Relaxed point defects in RbYBr4 (C2/c)

Each is one defect in a periodic cell, named by the atoms that it adds and removes. Nearby atoms may have rearranged, and its site needn't be the most stable one. Unless it was free, the lattice is the bulk crystal's, which may come from another functional.

Ba in place of one Rb atom (BaBr32Rb7Y8, charge +1), relaxed in r2SCAN+rVV10:
48
Lattice="-8.1545 -7.6033 6.6586 8.1545 -7.6033 -6.6586 4.9133 0 13.0912" pbc="T T T"
Br 5.561 -6.55 -4.528
Br 7.887 -8.55 -2.224
Br 2.677 -12.217 -1.831
Y 5.951 -6.53 -1.677
Br 4.058 -4.61 -1.535
Br 4.062 -8.593 -1.232
Br 6.455 -6.644 1.074
Br 1.168 -14.157 1.163
Br 6.408 -10.632 1.386
Br 1.287 -2.89 1.417
Ba -0.707 -11.37 1.648
Y 4.527 -8.699 1.572
Rb 4.602 -3.415 1.615
Y -0.714 -1.113 1.643
Br 2.39 -10.453 1.804
Br 2.678 -6.585 2.079
Br 4.997 -8.624 4.345
Br -5.491 -8.595 4.529
Br -0.21 -12.225 4.703
Br 5.162 -4.683 4.687
Rb 3.183 -11.75 4.912
Y 3.152 -6.488 4.891
Rb -2.117 -4.235 4.916
Br 1.211 -4.606 5.075
Br 1.266 -8.592 5.393
Br 3.634 -6.633 7.678
Br 3.697 -10.605 8.036
Rb 7.035 -11.017 8.114
Y 1.743 -8.721 8.192
Rb 1.751 -3.431 8.193
Br 5.251 -3.038 8.336
Br -0.217 -10.598 8.353
Br -0.14 -6.628 8.709
Br 2.221 -8.592 10.991
Br 2.286 -4.609 11.312
Y 5.692 -14.132 11.403
Rb 0.31 -11.743 11.477
Y 0.341 -6.486 11.496
Rb 5.611 -4.243 11.465
Br 3.706 -12.215 11.682
Br -1.667 -4.678 11.699
Br 3.748 -0.94 11.946
Br -1.506 -8.621 12.042
Br 0.813 -6.581 14.308
Br 1.112 -10.443 14.584
Y -1.033 -8.697 14.814
Br 2.194 -2.886 14.962
Br -2.965 -6.645 15.31

Ba in place of one Rb atom (BaBr32Rb7Y8, charge -1, atomic moments summing to 1.4 μB), loosely relaxed in r2SCAN+rVV10:
48
Lattice="-8.1545 -7.6033 6.6586 8.1545 -7.6033 -6.6586 4.9133 0 13.0912" pbc="T T T"
Br 5.557 -6.61 -4.477
Br 7.87 -8.64 -2.211
Br 2.75 -12.351 -1.869
Br 3.918 -8.784 -1.506
Y 5.865 -6.713 -1.49
Br 3.977 -4.749 -1.499
Br 1.177 -14.217 1.108
Y 4.57 -8.529 1.246
Br 6.577 -6.5 1.231
Br 6.427 -10.563 1.277
Rb 4.622 -3.463 1.536
Br 1.276 -2.91 1.522
Ba -0.707 -11.493 1.642
Y -0.712 -1.078 1.646
Br 2.309 -10.293 1.708
Br 2.661 -6.499 2.025
Br 4.936 -8.617 4.189
Br -0.241 -12.334 4.709
Rb 3.15 -11.63 4.749
Br 5.148 -4.654 4.679
Br -5.34 -8.784 4.802
Y 3.181 -6.518 4.807
Rb -2.115 -4.16 4.839
Br 1.205 -4.665 5.103
Br 1.234 -8.558 5.408
Br 3.626 -6.615 7.627
Br 3.692 -10.546 7.934
Rb 7.019 -11.066 8.186
Y 1.744 -8.684 8.194
Rb 1.751 -3.444 8.192
Br 5.232 -2.966 8.449
Br -0.208 -10.541 8.46
Br -0.133 -6.61 8.758
Br 2.256 -8.556 10.98
Br 2.285 -4.662 11.285
Rb 5.604 -4.162 11.548
Rb 0.336 -11.627 11.646
Y 0.309 -6.516 11.578
Br 3.728 -12.339 11.67
Br -1.66 -4.652 11.704
Br 3.776 -1.041 11.936
Br -1.446 -8.614 12.197
Br 0.829 -6.492 14.36
Br 1.194 -10.284 14.68
Br 2.208 -2.904 14.868
Y -1.074 -8.529 15.139
Br -3.087 -6.506 15.151
Y -2.375 -6.716 17.872

Ba in place of one Rb atom (BaBr32Rb7Y8, atomic moments summing to 0.7 μB), relaxed in r2SCAN+rVV10:
48
Lattice="-8.1545 -7.6033 6.6586 8.1545 -7.6033 -6.6586 4.9133 0 13.0912" pbc="T T T"
Br 7.864 -8.607 -2.217
Br 2.718 -12.275 -1.831
Y 5.926 -6.586 -1.682
Br 4.012 -4.675 -1.538
Br 4.012 -8.651 -1.346
Br 6.443 -6.593 1.082
Br 1.166 -14.181 1.189
Br 6.393 -10.615 1.32
Y 4.52 -8.647 1.431
Br 1.291 -2.91 1.483
Ba -0.71 -11.434 1.634
Rb 4.623 -3.446 1.554
Y -0.709 -1.108 1.643
Br 2.328 -10.369 1.739
Br 2.669 -6.544 2.045
Br 4.951 -8.627 4.265
Br -0.202 -12.28 4.683
Br -5.424 -8.663 4.658
Br 5.159 -4.677 4.663
Rb 3.172 -11.672 4.799
Y 3.161 -6.499 4.843
Rb -2.111 -4.211 4.855
Br 1.214 -4.626 5.092
Br 1.241 -8.563 5.404
Br 3.626 -6.618 7.642
Br 3.691 -10.571 7.96
Rb 7.018 -11.056 8.167
Y 1.745 -8.697 8.195
Rb 1.753 -3.435 8.194
Br -0.204 -10.57 8.43
Br 5.26 -3.017 8.408
Br 10.48 -6.575 8.529
Br -0.131 -6.615 8.744
Br 2.25 -8.561 10.983
Br 2.275 -4.627 11.298
Y 0.326 -6.501 11.549
Rb 5.598 -4.207 11.53
Rb 0.316 -11.662 11.599
Br 3.687 -12.291 11.689
Br -1.67 -4.674 11.715
Br 3.78 -1.011 11.939
Br -1.459 -8.626 12.127
Br 0.824 -6.535 14.344
Br 1.175 -10.356 14.652
Br 2.195 -2.899 14.909
Y -1.03 -8.637 14.973
Br -2.962 -6.586 15.285
Y -2.43 -6.599 18.046

Ba in place of one Rb atom (BaBr32Rb7Y8, charge +1), relaxed in HSE06:
48
Lattice="-8.1545 -7.6033 6.6586 8.1545 -7.6033 -6.6586 4.9133 0 13.0912" pbc="T T T"
Br 5.583 -6.548 -4.517
Br 7.894 -8.524 -2.242
Br 2.657 -12.217 -1.844
Y 5.956 -6.528 -1.682
Br 4.079 -4.609 -1.521
Br 4.06 -8.554 -1.206
Br 1.147 -14.157 1.15
Br 6.451 -6.689 1.059
Br 6.396 -10.625 1.365
Br 1.269 -2.896 1.406
Ba -0.708 -11.361 1.649
Y 4.515 -8.711 1.581
Rb 4.604 -3.359 1.618
Y -0.715 -1.114 1.645
Br 2.374 -10.463 1.815
Br 2.681 -6.605 2.098
Br 5.006 -8.597 4.333
Br -5.487 -8.557 4.504
Br -0.228 -12.22 4.652
Br 5.146 -4.684 4.669
Rb 3.185 -11.795 4.908
Y 3.152 -6.488 4.89
Rb -2.115 -4.298 4.914
Br 1.231 -4.604 5.094
Br 1.259 -8.559 5.415
Br 3.637 -6.661 7.656
Br 3.68 -10.6 8.015
Rb 7.032 -10.96 8.112
Y 1.742 -8.719 8.193
Rb 1.751 -3.377 8.193
Br -0.2 -10.594 8.373
Br 5.261 -3.03 8.357
Br -0.145 -6.655 8.729
Br 2.231 -8.56 10.971
Br 2.266 -4.606 11.293
Y 5.688 -14.13 11.407
Rb 0.309 -11.789 11.48
Y 0.341 -6.487 11.496
Rb 5.61 -4.306 11.467
Br 3.725 -12.212 11.734
Br -1.651 -4.68 11.716
Br 3.744 -0.914 11.966
Br -1.516 -8.593 12.055
Br 0.809 -6.602 14.289
Br 1.126 -10.454 14.573
Y -1.021 -8.71 14.806
Br 2.212 -2.893 14.974
Br -2.961 -6.692 15.324

Ba in place of one Rb atom (BaBr32Rb7Y8, charge -1, atomic moments summing to 1.3 μB), relaxed in HSE06:
48
Lattice="-8.1545 -7.6033 6.6586 8.1545 -7.6033 -6.6586 4.9133 0 13.0912" pbc="T T T"
Br 5.563 -6.615 -4.477
Br 7.881 -8.63 -2.222
Br 2.739 -12.367 -1.897
Br 3.916 -8.737 -1.474
Y 5.883 -6.712 -1.499
Br 3.989 -4.765 -1.47
Br 1.171 -14.222 1.109
Br 6.413 -10.555 1.247
Br 6.574 -6.561 1.211
Y 4.549 -8.546 1.267
Rb 4.626 -3.409 1.535
Br 1.261 -2.915 1.515
Ba -0.707 -11.508 1.643
Y -0.712 -1.077 1.647
Br 2.282 -10.3 1.716
Br 2.665 -6.501 2.033
Br 4.95 -8.598 4.189
Br -0.241 -12.331 4.684
Rb 3.158 -11.655 4.739
Br 5.131 -4.644 4.67
Br -5.337 -8.737 4.77
Y 3.183 -6.519 4.805
Rb -2.113 -4.22 4.832
Br 1.221 -4.661 5.12
Br 1.221 -8.531 5.42
Br 3.647 -6.633 7.611
Br 3.678 -10.539 7.917
Rb 7.015 -11.013 8.188
Y 1.745 -8.671 8.194
Rb 1.751 -3.378 8.191
Br -0.193 -10.534 8.475
Br 5.243 -2.958 8.478
Br -0.154 -6.629 8.774
Br 2.27 -8.528 10.968
Br 2.269 -4.659 11.266
Y 0.307 -6.517 11.58
Rb 5.602 -4.221 11.555
Br 3.728 -12.337 11.698
Rb 0.329 -11.653 11.653
Br -1.643 -4.643 11.713
Br 3.765 -1.031 11.947
Br -1.458 -8.597 12.197
Br 0.825 -6.497 14.352
Br 1.22 -10.293 14.671
Br 2.224 -2.91 14.873
Y -1.054 -8.546 15.118
Br -3.085 -6.567 15.172
Y -2.392 -6.714 17.882

Ba in place of one Rb atom (BaBr32Rb7Y8, atomic moments summing to 0.7 μB), loosely relaxed in HSE06:
48
Lattice="-8.1545 -7.6033 6.6586 8.1545 -7.6033 -6.6586 4.9133 0 13.0912" pbc="T T T"
Br 5.58 -6.599 -4.456
Br 7.87 -8.656 -2.183
Br 2.7 -12.299 -1.846
Br 3.883 -8.705 -1.471
Y 5.874 -6.704 -1.463
Br 4.072 -4.645 -1.507
Br 1.191 -14.198 1.187
Br 6.593 -6.549 1.24
Br 6.377 -10.582 1.274
Y 4.559 -8.526 1.269
Br 1.3 -2.856 1.439
Rb 4.631 -3.434 1.584
Br 2.281 -10.295 1.709
Y -0.74 -1.11 1.712
Ba -0.689 -11.454 1.808
Br 2.66 -6.49 2.024
Br 4.97 -8.582 4.193
Br -5.457 -8.596 4.545
Rb 3.187 -11.617 4.733
Br 5.116 -4.617 4.71
Br -0.175 -12.382 4.761
Y 3.18 -6.515 4.803
Rb -2.11 -4.26 4.872
Br 1.217 -4.648 5.08
Br 1.22 -8.538 5.409
Br 3.654 -6.638 7.616
Br 3.656 -10.603 7.967
Rb 1.703 -3.355 8.14
Rb 7.023 -10.914 8.188
Y 1.757 -8.676 8.177
Br -0.214 -10.509 8.445
Br 5.274 -3.038 8.407
Br -0.151 -6.613 8.74
Br 2.263 -8.527 10.966
Br 2.258 -4.587 11.251
Y 5.691 -14.163 11.457
Rb 0.314 -11.819 11.497
Y 0.341 -6.477 11.508
Rb 5.626 -4.326 11.545
Br 3.753 -12.217 11.782
Br -1.661 -4.683 11.778
Br 3.758 -0.953 11.988
Br -1.494 -8.611 12.085
Br 0.828 -6.595 14.304
Br 1.134 -10.434 14.578
Y -1.015 -8.701 14.852
Br 2.251 -2.992 14.876
Br -2.974 -6.687 15.36
